Relaxed structures: bilayer MgIn2Se4

The layers stand free in vacuum.

One layer alone (2 In, 1 Mg and 4 Se atoms), relaxed in r2SCAN+rVV10:
7
Lattice="4.063 0 0 -2.0315 3.5187 0 0 0 37.8" pbc="T T F"
Se 2.032 1.173 20.469
In 0 0 21.688
Se 0 0 24.186
Mg 2.032 1.173 25.539
Se 0 2.346 26.892
In 0 2.346 29.391
Se 2.032 1.173 30.61
